Relaxed structures from a DFT study of gaseous BBr3; name: boron tribromide

They can include metastable forms and fragments. An ion may have rearranged or come apart. Learned potentials proposed many of the starting structures.

The cation of BBr3 (1 B and 3 Br atoms, charge +1, doublet), relaxed in ωB97X-D3(BJ):
4
pbc="F F F"
B 0.001 -0.189 -0.003
Br 0.009 -2.005 -0.034
Br -0.99 1.075 1.041
Br 0.98 1.119 -1.005

The anion of BBr3 (1 B and 3 Br atoms, charge -1, doublet), relaxed in ωB97X-D3(BJ):
4
pbc="F F F"
B -0.305 0.005 -0.294
Br 0.121 -1.923 0.048
Br -1.065 0.915 1.321
Br 1.248 1.003 -1.075
